Relaxed structures: Fm-3m Ni(111) on Cmcm YGe(010)

10 cells of Ni(111) on 3 of YGe(010), with [1-21] along [100]; the film is strained by +0.7% and −3.6% in the plane and +1.6% along its normal. The learned potential PET-MAD placed the film on the substrate, for up to three pairs of terminations. DFT then relaxed up to 6 Å on each side of the interface, with the rest of the substrate held and the rest of the film rigid, and the same atoms of each slab alone.

The interface (Ge18Ni60Y18), relaxed in r2SCAN+rVV10:
96
Lattice="0 4.2763 0 -11.8267 0 0 0 0 40.32" pbc="T T F"
Ge -10.847 4.275 7.086
Ge -6.905 4.275 7.086
Ge -2.963 4.275 7.086
Y -8.877 2.137 7.315
Y -4.934 2.137 7.315
Y -0.992 2.137 7.315
Y -10.842 4.274 9.906
Y -6.9 4.274 9.906
Y -2.958 4.274 9.906
Ge -8.871 2.138 10.525
Ge -4.928 2.138 10.525
Ge -0.986 2.138 10.525
Ge -10.841 2.138 12.296
Ge -6.899 2.138 12.296
Ge -2.957 2.138 12.296
Y -8.87 0 12.871
Y -4.928 0 12.871
Y -0.986 0 12.871
Y -10.841 2.138 15.255
Y -6.899 2.138 15.255
Y -2.957 2.138 15.255
Ge -8.87 0 15.83
Ge -4.928 0 15.83
Ge -0.986 0 15.83
Ge -10.841 0.003 17.613
Ge -6.899 0.005 17.616
Ge -2.957 0.002 17.615
Y -8.87 2.146 18.226
Y -4.929 2.143 18.227
Y -0.986 2.138 18.228
Y -10.846 0.009 20.646
Y -6.9 0.007 20.664
Y -2.954 0.011 20.656
Ge -0.978 2.083 21.108
Ge -8.883 2.21 21.097
Ge -4.926 2.165 21.094
Ni -9.131 1.033 23.065
Ni -11.511 1.116 23.07
Ni -6.75 1.119 23.103
Ni -4.387 1.053 23.072
Ni -2.027 1.1 23.078
Ni -10.288 3.183 23.075
Ni -7.943 3.216 23.089
Ni -5.586 3.243 23.09
Ni -3.23 3.181 23.092
Ni -0.846 3.282 23.081
Ni -10.316 0.346 25.079
Ni -3.21 0.343 25.087
Ni -7.939 0.353 25.095
Ni -5.582 0.355 25.105
Ni -0.847 0.362 25.106
Ni -11.49 2.502 25.11
Ni -9.126 2.477 25.126
Ni -6.762 2.505 25.127
Ni -4.398 2.482 25.128
Ni -2.031 2.497 25.116
Ni -10.311 1.756 27.115
Ni -7.945 1.759 27.123
Ni -5.579 1.761 27.125
Ni -3.212 1.755 27.117
Ni -0.848 1.765 27.12
Ni -11.493 3.901 27.117
Ni -9.127 3.9 27.109
Ni -6.762 3.901 27.125
Ni -4.397 3.9 27.114
Ni -2.029 3.901 27.117
Ni -11.492 1.012 29.131
Ni -9.127 1.012 29.131
Ni -6.761 1.012 29.131
Ni -4.396 1.012 29.131
Ni -2.031 1.012 29.131
Ni -10.309 3.151 29.131
Ni -7.944 3.151 29.131
Ni -5.579 3.151 29.131
Ni -3.213 3.151 29.131
Ni -0.848 3.151 29.131
Ni -10.309 0.3 31.166
Ni -7.944 0.3 31.166
Ni -5.579 0.3 31.166
Ni -3.213 0.3 31.166
Ni -0.848 0.3 31.166
Ni -11.492 2.438 31.166
Ni -9.127 2.438 31.166
Ni -6.761 2.438 31.166
Ni -4.396 2.438 31.166
Ni -2.031 2.438 31.166
Ni -10.309 1.725 33.201
Ni -7.944 1.725 33.201
Ni -5.579 1.725 33.201
Ni -3.213 1.725 33.201
Ni -0.848 1.725 33.201
Ni -11.492 3.863 33.201
Ni -9.127 3.863 33.201
Ni -6.761 3.863 33.201
Ni -4.396 3.863 33.201
Ni -2.031 3.863 33.201

The strained slab of Fm-3m Ni(111) alone (Ni60), relaxed in r2SCAN+rVV10:
60
Lattice="0 4.2763 0 -11.8267 0 0 0 0 24" pbc="T T F"
Ni -11.491 1.1 6.971
Ni -9.125 1.1 6.971
Ni -6.76 1.1 6.971
Ni -4.395 1.1 6.971
Ni -2.029 1.1 6.971
Ni -10.308 3.238 6.971
Ni -7.943 3.238 6.971
Ni -5.577 3.238 6.971
Ni -3.212 3.238 6.971
Ni -0.847 3.238 6.971
Ni -10.308 0.372 8.975
Ni -7.943 0.372 8.975
Ni -5.577 0.372 8.975
Ni -3.212 0.372 8.975
Ni -0.847 0.372 8.975
Ni -11.491 2.51 8.975
Ni -9.125 2.51 8.975
Ni -6.76 2.51 8.975
Ni -4.395 2.51 8.975
Ni -2.029 2.51 8.975
Ni -10.308 1.789 10.992
Ni -7.943 1.789 10.992
Ni -5.577 1.789 10.992
Ni -3.212 1.789 10.992
Ni -0.847 1.789 10.992
Ni -11.491 3.927 10.992
Ni -9.125 3.927 10.992
Ni -6.76 3.927 10.992
Ni -4.395 3.927 10.992
Ni -2.029 3.927 10.992
Ni -11.491 1.067 13.017
Ni -9.125 1.067 13.017
Ni -6.76 1.067 13.017
Ni -4.395 1.067 13.017
Ni -2.029 1.067 13.017
Ni -10.308 3.205 13.017
Ni -7.943 3.205 13.017
Ni -5.577 3.205 13.017
Ni -3.212 3.205 13.017
Ni -0.847 3.205 13.017
Ni -10.308 0.354 15.053
Ni -7.943 0.354 15.053
Ni -5.577 0.354 15.053
Ni -3.212 0.354 15.053
Ni -0.847 0.354 15.053
Ni -11.491 2.493 15.053
Ni -9.125 2.493 15.053
Ni -6.76 2.493 15.053
Ni -4.395 2.493 15.053
Ni -2.029 2.493 15.053
Ni -10.308 1.78 17.087
Ni -7.943 1.78 17.087
Ni -5.577 1.78 17.087
Ni -3.212 1.78 17.087
Ni -0.847 1.78 17.087
Ni -11.491 3.918 17.087
Ni -9.125 3.918 17.087
Ni -6.76 3.918 17.087
Ni -4.395 3.918 17.087
Ni -2.029 3.918 17.087

The interface (Ge18Ni60Y18), relaxed in r2SCAN+rVV10:
96
Lattice="0 4.2763 0 -11.8267 0 0 0 0 40.32" pbc="T T F"
Y -10.849 0.006 7.109
Y -6.907 0.006 7.109
Y -2.965 0.006 7.109
Ge -8.877 2.143 7.547
Ge -4.935 2.143 7.547
Ge -0.993 2.143 7.547
Ge -10.846 2.14 9.4
Ge -6.904 2.14 9.4
Ge -2.961 2.14 9.4
Y -8.873 0.001 9.985
Y -4.931 0.001 9.985
Y -0.989 0.001 9.985
Y -10.841 2.138 12.361
Y -6.899 2.138 12.361
Y -2.957 2.138 12.361
Ge -8.87 0 12.936
Ge -4.928 0 12.936
Ge -0.986 0 12.936
Ge -10.841 0 14.745
Ge -6.899 0 14.745
Ge -2.957 0 14.745
Y -8.87 2.138 15.32
Y -4.928 2.138 15.32
Y -0.986 2.138 15.32
Y -6.911 0.125 17.711
Y -2.949 0.124 17.711
Y -10.843 0.112 17.815
Ge -8.873 2.271 18.293
Ge -4.93 2.28 18.264
Ge -0.987 2.271 18.294
Ge -6.89 2.344 20.028
Ge -2.972 2.344 20.029
Ge -10.844 2.363 20.623
Y -8.813 0.226 20.683
Y -4.931 0.205 20.703
Y -1.049 0.226 20.683
Ni -7.26 2.69 22.521
Ni -2.601 2.69 22.523
Ni -9.64 2.717 22.84
Ni -0.221 2.718 22.84
Ni -10.844 0.605 22.925
Ni -4.931 2.688 22.962
Ni -8.445 0.596 23.148
Ni -6.13 0.575 23.068
Ni -3.731 0.575 23.068
Ni -1.417 0.596 23.149
Ni -10.844 2.051 24.937
Ni -8.473 2.082 24.96
Ni -6.123 2.059 24.961
Ni -3.738 2.059 24.961
Ni -1.388 2.082 24.96
Ni -9.675 4.176 24.994
Ni -7.29 4.159 25.039
Ni -4.931 4.176 25.02
Ni -2.571 4.159 25.039
Ni -0.186 4.176 24.994
Ni -9.663 1.326 26.992
Ni -7.298 1.328 27.002
Ni -4.931 1.327 27
Ni -2.563 1.328 27.003
Ni -0.199 1.326 26.993
Ni -10.844 3.453 26.999
Ni -8.485 3.463 27.012
Ni -6.113 3.457 27.018
Ni -3.748 3.457 27.018
Ni -1.376 3.463 27.012
Ni -10.844 0.575 29.019
Ni -8.479 0.575 29.019
Ni -6.113 0.575 29.019
Ni -3.748 0.575 29.019
Ni -1.383 0.575 29.019
Ni -9.661 2.713 29.019
Ni -7.296 2.713 29.019
Ni -4.931 2.713 29.019
Ni -2.565 2.713 29.019
Ni -0.2 2.713 29.019
Ni -10.844 2 31.054
Ni -8.479 2 31.054
Ni -6.113 2 31.054
Ni -3.748 2 31.054
Ni -1.383 2 31.054
Ni -9.661 4.138 31.054
Ni -7.296 4.138 31.054
Ni -4.931 4.138 31.054
Ni -2.565 4.138 31.054
Ni -0.2 4.138 31.054
Ni -9.661 1.288 33.089
Ni -7.296 1.288 33.089
Ni -4.931 1.288 33.089
Ni -2.565 1.288 33.089
Ni -0.2 1.288 33.089
Ni -10.844 3.426 33.089
Ni -8.479 3.426 33.089
Ni -6.113 3.426 33.089
Ni -3.748 3.426 33.089
Ni -1.383 3.426 33.089
